Relaxed structures: Fd-3m MgAl2O4(100) on I-42d MgGeAs2(100)

2 cells of MgAl2O4(100) on 1 of MgGeAs2(100), with [011] along [010]; the film is strained by +4.3% and −2.9% in the plane and −0.8% along its normal. The learned potential PET-MAD placed the film on the substrate, for up to three pairs of terminations. DFT then relaxed up to 6 Å on each side of the interface, with the rest of the substrate held and the rest of the film rigid, and the same atoms of each slab alone.

The interface (36 Al, 32 As, 16 Ge, 34 Mg and 72 O atoms), relaxed in r2SCAN+rVV10:
190
Lattice="5.9442 0 0 0 11.0707 0 0 0 56" pbc="T T F"
Ge 5.195 6.564 6.793
As 1.996 1.575 8.321
As 5.16 4.82 8.393
As 0.971 6.608 8.563
As 4.222 9.341 8.574
Mg 0.305 10.849 8.584
Ge 2.981 0.026 9.903
Mg 0.186 2.727 9.862
Mg 3.047 5.483 9.889
Ge 5.836 8.231 10.085
As 1.452 9.689 11.281
As 4.361 1.4 11.415
As 4.523 6.864 11.55
As 1.506 4.16 11.593
Mg 0 0 12.951
Ge 2.972 2.768 12.951
Ge 0 5.535 12.951
Mg 2.972 8.303 12.951
As 4.458 4.152 14.29
As 1.633 1.384 14.437
As 1.339 6.919 14.437
As 4.458 9.687 14.584
Ge 2.972 0 15.923
Mg 0 2.768 15.923
Mg 2.972 5.535 15.923
Ge 0 8.303 15.923
As 1.486 9.687 17.262
As 4.311 1.384 17.409
As 4.605 6.919 17.409
As 1.486 4.152 17.556
Mg 0 0 18.895
Ge 2.972 2.768 18.895
Ge 0 5.535 18.895
Mg 2.972 8.303 18.895
As 4.458 4.152 20.235
As 1.633 1.384 20.381
As 1.339 6.919 20.381
As 4.458 9.687 20.528
Ge 2.972 0 21.867
Mg 0 2.768 21.867
Mg 2.972 5.535 21.867
Ge 0 8.303 21.867
As 1.486 9.687 23.207
As 4.311 1.384 23.354
As 4.605 6.919 23.354
As 1.486 4.152 23.5
Mg 0 0 24.84
Ge 2.972 2.768 24.84
Ge 0 5.535 24.84
Mg 2.972 8.303 24.84
As 4.414 4.176 26.199
As 1.31 6.98 26.298
As 1.706 1.35 26.358
As 4.497 9.611 26.419
Mg 5.909 2.699 27.74
Mg 2.857 5.611 27.808
Ge 3.031 10.916 27.769
Ge 5.861 8.23 27.859
As 1.262 9.956 29.131
As 4.752 6.553 29.261
As 4.458 1.082 29.352
As 1.264 4.309 29.444
Ge 2.887 2.686 30.071
Mg 3.004 8.249 30.452
O 1.492 1.711 30.922
Al 5.899 2.671 30.85
O 4.307 3.623 30.934
Al 5.83 8 30.927
O 1.437 7.265 30.963
O 4.636 9.297 30.957
Mg 1.431 11.03 31.745
Mg 1.411 5.532 31.783
O 5.665 2.46 32.675
Al 4.293 3.847 32.81
O 5.669 7.936 32.787
O 3.201 8.007 32.767
Al 4.411 9.412 32.78
O 3.167 2.437 32.944
O 3.05 5.28 32.938
O 5.651 5.258 32.902
O 3.091 10.8 32.901
O 5.731 10.837 32.935
Al 4.37 1.13 33.047
Al 4.357 6.661 33.074
Mg 1.427 2.435 33.732
Mg 1.485 7.973 33.7
O 4.409 9.529 34.729
O 4.421 0.896 34.845
O 4.4 4.001 34.752
Al 5.885 5.194 34.847
Al 2.897 10.728 34.849
Al 5.906 10.733 34.849
O 1.425 0.914 34.94
O 1.405 3.958 34.929
Al 2.877 5.192 34.864
O 4.382 6.441 34.858
O 1.415 6.453 34.927
O 1.431 9.487 34.921
Mg 4.385 2.475 35.926
Mg 4.393 8.024 35.933
O 0.11 5.202 36.743
O 2.726 5.202 36.743
O 0.11 10.737 36.743
O 2.726 10.738 36.743
Al 1.418 1.05 36.851
Al 1.418 3.818 36.852
Al 1.418 6.586 36.851
Al 1.418 9.353 36.852
O 0.11 2.434 36.96
O 2.726 2.434 36.96
O 0.11 7.969 36.96
O 2.726 7.969 36.96
Mg 4.39 5.202 37.782
Mg 4.39 10.737 37.782
O 1.418 1.196 38.762
O 1.418 3.673 38.761
O 1.418 6.731 38.762
O 1.418 9.208 38.761
O 4.389 1.195 38.938
Al 2.904 2.434 38.85
Al 5.876 2.434 38.85
O 4.39 3.673 38.939
O 4.389 6.73 38.938
Al 2.904 7.969 38.85
Al 5.876 7.969 38.85
O 4.39 9.208 38.939
Mg 1.418 5.202 39.918
Mg 1.418 10.737 39.918
O 3.083 2.434 40.74
O 5.698 2.435 40.74
O 3.083 7.97 40.74
O 5.698 7.97 40.74
Al 4.39 1.05 40.849
Al 4.39 3.818 40.848
Al 4.39 6.586 40.849
Al 4.39 9.353 40.848
O 3.082 5.202 40.957
O 5.698 5.201 40.957
O 3.082 10.737 40.957
O 5.698 10.737 40.957
Mg 1.418 2.434 41.779
Mg 1.418 7.969 41.779
O 4.39 0.905 42.759
O 4.39 3.963 42.759
Al 2.904 5.201 42.847
Al 5.876 5.202 42.847
O 4.39 6.44 42.759
O 4.39 9.498 42.759
Al 2.904 10.737 42.847
Al 5.876 10.737 42.847
O 1.418 0.905 42.936
O 1.417 3.963 42.936
O 1.418 6.44 42.936
O 1.417 9.498 42.936
Mg 4.334 2.445 43.915
Mg 4.334 7.98 43.915
O 0.11 5.2 44.723
O 2.724 5.195 44.749
O 0.11 10.736 44.723
O 2.724 10.73 44.749
Al 1.393 3.799 44.833
Al 1.393 9.334 44.833
Al 1.439 1.023 44.858
O 0.092 2.342 44.884
Al 1.439 6.559 44.858
O 0.092 7.878 44.884
O 2.693 2.418 45.01
O 2.693 7.953 45.01
Mg 4.399 5.35 45.762
Mg 4.399 10.885 45.762
Al 5.819 2.374 46.7
O 1.271 3.659 46.668
Al 5.819 7.909 46.7
O 1.271 9.195 46.668
O 4.532 3.732 46.831
O 4.532 9.267 46.831
O 1.369 1.188 46.949
O 1.369 6.724 46.949
O 4.311 1.311 47.027
Al 2.821 2.536 46.989
O 4.311 6.847 47.027
Al 2.821 8.071 46.989
Mg 1.336 4.977 48.123
Mg 1.336 10.512 48.123
Al 4.378 4.298 48.527
Al 4.378 9.833 48.527
O 2.806 3.645 48.644
O 2.806 9.181 48.644
O 5.764 4.838 49.23
O 5.764 10.374 49.23

The strained slab of Fd-3m MgAl2O4(100) alone (36 Al, 18 Mg and 72 O atoms), relaxed in r2SCAN+rVV10:
126
Lattice="5.9442 0 0 0 11.0707 0 0 0 32" pbc="T T F"
O 1.018 1.252 6.594
O 1.018 6.788 6.594
O 5.431 4.059 7.093
O 5.431 9.594 7.093
Al 0.106 2.493 7.161
Al 0.106 8.028 7.161
Mg 1.058 5.305 7.732
Mg 1.058 10.84 7.732
O 3.236 2.527 8.832
O 3.236 8.062 8.832
O 5.722 2.379 8.932
Al 4.443 3.924 8.885
O 5.722 7.914 8.932
Al 4.444 9.46 8.885
O 3.075 5.281 8.997
O 3.075 10.816 8.997
Al 4.323 1.151 9.239
O 5.67 5.34 9.207
Al 4.323 6.686 9.239
O 5.67 10.875 9.207
Mg 1.556 2.418 9.897
Mg 1.557 7.953 9.897
O 4.381 3.995 10.896
O 4.381 9.531 10.896
O 4.319 0.928 11.028
Al 2.873 5.18 11.001
Al 5.876 5.208 11.034
O 4.319 6.463 11.027
Al 2.873 10.715 11.001
Al 5.876 10.744 11.034
O 1.42 0.917 11.115
O 1.416 3.949 11.089
O 1.42 6.452 11.115
O 1.416 9.484 11.089
Mg 4.383 2.5 12.109
Mg 4.383 8.035 12.109
O 0.105 5.202 12.913
O 2.72 5.202 12.914
O 0.105 10.737 12.913
O 2.72 10.737 12.914
Al 1.412 1.05 13.021
Al 1.413 3.818 13.023
Al 1.412 6.585 13.021
Al 1.413 9.353 13.023
O 0.105 2.434 13.13
O 2.721 2.433 13.13
O 0.105 7.969 13.13
O 2.721 7.968 13.13
Mg 4.385 5.201 13.953
Mg 4.385 10.736 13.953
O 1.412 1.195 14.932
O 1.413 3.672 14.932
O 1.412 6.731 14.932
O 1.413 9.207 14.932
Al 2.898 2.433 15.021
Al 5.87 2.433 15.021
Al 2.898 7.969 15.021
Al 5.87 7.969 15.021
O 4.384 1.195 15.109
O 4.385 3.672 15.109
O 4.384 6.73 15.109
O 4.385 9.208 15.109
Mg 1.413 5.201 16.088
Mg 1.413 10.737 16.088
O 3.077 2.434 16.911
O 5.693 2.434 16.911
O 3.077 7.969 16.911
O 5.693 7.97 16.911
Al 4.385 1.05 17.02
Al 4.385 3.817 17.019
Al 4.385 6.585 17.02
Al 4.385 9.353 17.019
O 3.077 5.201 17.128
O 5.693 5.201 17.128
O 3.077 10.737 17.128
O 5.693 10.736 17.128
Mg 1.413 2.433 17.95
Mg 1.413 7.969 17.95
O 4.385 0.904 18.929
O 4.384 3.963 18.93
O 4.385 6.44 18.929
O 4.384 9.498 18.93
Al 2.898 5.201 19.018
Al 5.87 5.201 19.018
Al 2.898 10.736 19.018
Al 5.87 10.736 19.018
O 1.413 0.905 19.106
O 1.412 3.962 19.106
O 1.413 6.44 19.106
O 1.412 9.498 19.106
Mg 4.329 2.444 20.085
Mg 4.329 7.98 20.085
O 0.105 5.2 20.894
O 2.719 5.194 20.92
O 0.105 10.735 20.894
O 2.719 10.73 20.92
Al 1.433 1.023 21.028
Al 1.388 3.798 21.004
Al 1.433 6.558 21.028
Al 1.388 9.334 21.004
O 0.087 2.342 21.055
O 0.087 7.877 21.055
O 2.688 2.417 21.181
O 2.688 7.953 21.181
Mg 4.394 5.35 21.932
Mg 4.394 10.885 21.932
O 1.266 3.659 22.839
O 1.266 9.194 22.839
Al 5.813 2.373 22.87
Al 5.813 7.909 22.87
O 4.527 3.731 23.002
O 4.527 9.267 23.002
O 1.364 1.188 23.12
O 1.364 6.723 23.12
O 4.306 1.311 23.198
Al 2.816 2.535 23.159
O 4.306 6.846 23.198
Al 2.816 8.071 23.159
Mg 1.331 4.976 24.294
Mg 1.331 10.511 24.294
Al 4.373 4.297 24.697
Al 4.373 9.833 24.697
O 2.8 3.645 24.814
O 2.8 9.18 24.814
O 5.759 4.838 25.401
O 5.759 10.373 25.401

The interface (36 Al, 32 As, 16 Ge, 34 Mg and 72 O atoms), relaxed in r2SCAN+rVV10:
190
Lattice="5.9442 0 0 0 11.0707 0 0 0 56" pbc="T T F"
As 1.132 0.445 6.694
As 5.215 9.897 6.906
Ge 0.494 8.209 8.282
Ge 3.019 10.814 8.277
Mg 0.389 2.212 8.456
Mg 2.403 6.348 8.668
As 4.199 1.449 9.614
As 4.728 6.975 9.608
As 1.48 4.18 9.819
As 1.678 9.609 9.899
Mg 5.89 0.035 11.189
Ge 2.978 2.789 11.213
Ge 5.895 5.535 11.193
Mg 3.146 8.166 11.34
As 4.458 4.152 12.564
As 1.633 1.384 12.711
As 1.339 6.919 12.711
As 4.458 9.687 12.858
Ge 2.972 0 14.197
Mg 0 2.768 14.197
Mg 2.972 5.535 14.197
Ge 0 8.303 14.197
As 1.486 9.687 15.536
As 4.311 1.384 15.683
As 4.605 6.919 15.683
As 1.486 4.152 15.83
Mg 0 0 17.169
Ge 2.972 2.768 17.169
Ge 0 5.535 17.169
Mg 2.972 8.303 17.169
As 4.458 4.152 18.508
As 1.633 1.384 18.655
As 1.339 6.919 18.655
As 4.458 9.687 18.802
Ge 2.972 0 20.141
Mg 0 2.768 20.141
Mg 2.972 5.535 20.141
Ge 0 8.303 20.141
As 1.486 9.687 21.48
As 4.311 1.384 21.627
As 4.605 6.919 21.627
As 1.486 4.152 21.774
Mg 0 0 23.113
Ge 2.972 2.768 23.113
Ge 0 5.535 23.113
Mg 2.972 8.303 23.113
As 4.458 4.152 24.452
As 1.633 1.384 24.599
As 1.339 6.919 24.599
As 4.458 9.687 24.746
Mg 2.941 5.525 25.987
Mg 5.682 2.475 26.108
Ge 0.069 8.365 26.071
Ge 2.921 11.047 26.134
As 1.365 4.039 27.375
As 4.525 7.003 27.359
As 1.594 9.603 27.533
As 4.011 1.307 27.901
Ge 5.937 5.555 28.624
Ge 2.719 3.18 29.128
Mg 5.874 10.932 29.108
Mg 3.472 8.027 29.409
As 1.471 6.767 29.996
As 4.553 4.248 30.163
O 0.785 1.032 30.38
O 5.631 9.73 30.612
O 1.692 3.523 30.676
Al 0.241 2.577 30.833
O 4.329 7.199 30.978
Al 5.814 8.083 31.046
Mg 1.484 5.143 31.849
Mg 1.092 10.828 31.776
O 5.697 2.588 32.628
Al 4.219 6.88 32.804
O 3.19 2.681 32.885
Al 4.359 4.065 32.931
O 5.656 8.278 32.864
O 3.04 5.428 33.012
O 5.693 5.396 32.963
O 3.071 8.309 32.95
O 3.003 11.003 32.956
Al 4.303 1.326 33.102
Al 4.3 9.585 33.094
O 5.571 11.006 33.088
Mg 1.457 2.648 33.8
Mg 1.4 8.189 33.869
O 4.392 4.199 34.826
O 4.355 6.667 34.798
O 4.323 1.152 34.915
Al 2.869 5.443 34.917
Al 5.847 5.453 34.882
O 4.319 9.775 34.923
Al 2.806 10.976 34.95
O 1.356 1.157 35.02
O 1.388 4.181 34.997
O 1.378 6.673 35.028
O 1.347 9.741 35.025
Al 5.824 10.984 34.972
Mg 4.338 2.713 36.03
Mg 4.335 8.172 35.992
O 0.058 5.441 36.827
O 2.673 5.441 36.827
O 0.058 10.976 36.827
O 2.673 10.976 36.827
Al 1.365 1.29 36.936
Al 1.365 4.057 36.935
Al 1.365 6.825 36.936
Al 1.365 9.593 36.935
O 0.058 2.674 37.044
O 2.674 2.674 37.044
O 0.058 8.209 37.044
O 2.674 8.209 37.044
Mg 4.338 5.441 37.866
Mg 4.338 10.977 37.866
O 1.366 1.435 38.846
O 1.365 3.912 38.846
O 1.366 6.97 38.846
O 1.365 9.447 38.846
Al 2.851 2.674 38.934
Al 5.823 2.674 38.934
Al 2.851 8.209 38.934
Al 5.823 8.209 38.934
O 4.338 1.435 39.023
O 4.337 3.913 39.023
O 4.338 6.97 39.023
O 4.337 9.448 39.023
Mg 1.366 5.441 40.002
Mg 1.366 10.977 40.002
O 3.03 2.673 40.825
O 5.645 2.673 40.825
O 3.03 8.209 40.825
O 5.645 8.208 40.825
Al 4.337 1.29 40.933
Al 4.338 4.057 40.934
Al 4.337 6.825 40.933
Al 4.338 9.592 40.934
O 3.03 5.441 41.041
O 5.646 5.442 41.041
O 3.03 10.976 41.041
O 5.646 10.977 41.041
Mg 1.365 2.674 41.864
Mg 1.365 8.209 41.864
O 4.337 1.144 42.843
O 4.338 4.203 42.843
O 4.337 6.68 42.843
O 4.338 9.738 42.843
Al 2.851 5.442 42.931
Al 5.823 5.441 42.932
Al 2.851 10.977 42.931
Al 5.823 10.977 42.932
O 1.365 1.145 43.02
O 1.366 4.203 43.02
O 1.365 6.68 43.02
O 1.366 9.738 43.02
Mg 4.281 2.663 43.999
Mg 4.281 8.198 43.999
O 0.058 5.443 44.808
O 2.672 5.448 44.834
O 0.058 10.978 44.808
O 2.672 10.984 44.834
Al 1.341 1.309 44.917
Al 1.386 4.084 44.942
Al 1.341 6.844 44.917
Al 1.386 9.62 44.942
O 0.04 2.765 44.969
O 0.04 8.3 44.969
O 2.641 2.69 45.095
O 2.641 8.225 45.095
Mg 4.346 5.293 45.846
Mg 4.346 10.828 45.846
O 1.219 1.448 46.753
Al 5.766 2.734 46.784
O 1.219 6.984 46.753
Al 5.766 8.269 46.784
O 4.48 1.376 46.916
O 4.48 6.911 46.916
O 1.317 3.919 47.034
O 1.317 9.455 47.034
Al 2.768 2.572 47.073
O 4.258 3.796 47.111
Al 2.768 8.107 47.073
O 4.258 9.332 47.111
Mg 1.284 0.131 48.208
Mg 1.284 5.666 48.208
Al 4.325 0.81 48.611
Al 4.325 6.345 48.611
O 2.753 1.462 48.728
O 2.753 6.998 48.728
O 5.712 0.269 49.315
O 5.712 5.805 49.315
